Relaxed structures: Im-3m Nb(100) on P21/m Nb2Se3(10-1)

3 cells of Nb(100) on 1 of Nb2Se3(10-1), with [001] along [010]; the film is strained by +4.8% and +0.8% in the plane and −2.9% along its normal. The learned potential PET-MAD placed the film on the substrate, for up to three pairs of terminations. DFT then relaxed up to 6 Å on each side of the interface, with the rest of the substrate held and the rest of the film rigid, and the same atoms of each slab alone.

The interface (Nb29Se12), relaxed in r2SCAN+rVV10:
41
Lattice="3.4528 0 0 0 9.9641 0 0 0 34.56" pbc="T T F"
Se 2.59 6.445 6.946
Se 0.869 9.724 7.083
Se 0.869 3.458 7.445
Nb 2.596 1.621 7.913
Nb 2.592 8.319 8.657
Nb 0.862 5.904 8.788
Nb 0.866 2.658 9.958
Se 2.592 0.767 10.25
Se 0.866 7.795 10.457
Se 2.595 4.665 10.604
Se 0.868 2.473 12.99
Se 2.594 9.377 13.12
Se 0.868 6.449 13.196
Nb 2.594 4.531 13.468
Nb 2.594 1.273 14.84
Nb 0.868 8.855 14.912
Nb 0.868 5.534 15.538
Se 2.594 3.71 15.998
Se 2.594 7.341 16.353
Se 0.868 0.654 16.895
Nb 2.594 2.255 18.217
Nb 2.595 5.266 18.185
Nb 2.594 8.845 18.441
Nb 0.869 0.61 19.849
Nb 0.869 3.919 19.834
Nb 0.87 7.221 19.852
Nb 2.597 2.331 21.438
Nb 2.598 5.671 21.398
Nb 2.597 8.983 21.484
Nb 0.873 0.742 23.042
Nb 0.873 4.063 23.042
Nb 0.873 7.385 23.042
Nb 2.6 2.404 24.656
Nb 2.6 5.725 24.656
Nb 2.6 9.046 24.656
Nb 0.87 0.74 26.292
Nb 0.87 4.061 26.292
Nb 0.87 7.383 26.292
Nb 2.593 2.397 27.689
Nb 2.593 5.719 27.689
Nb 2.593 9.04 27.689

The strained slab of Im-3m Nb(100) alone (Nb21), relaxed in r2SCAN+rVV10:
21
Lattice="3.4528 0 0 0 9.9641 0 0 0 22.4" pbc="T T F"
Nb 2.602 2.318 6.609
Nb 2.602 5.639 6.609
Nb 2.602 8.961 6.609
Nb 0.877 0.659 7.963
Nb 0.877 3.98 7.963
Nb 0.877 7.301 7.963
Nb 2.605 2.32 9.606
Nb 2.605 5.641 9.606
Nb 2.605 8.963 9.606
Nb 0.88 0.66 11.196
Nb 0.88 3.982 11.196
Nb 0.88 7.303 11.196
Nb 2.607 2.322 12.81
Nb 2.607 5.644 12.81
Nb 2.607 8.965 12.81
Nb 0.877 0.658 14.446
Nb 0.877 3.98 14.446
Nb 0.877 7.301 14.446
Nb 2.6 2.316 15.843
Nb 2.6 5.637 15.843
Nb 2.6 8.959 15.843
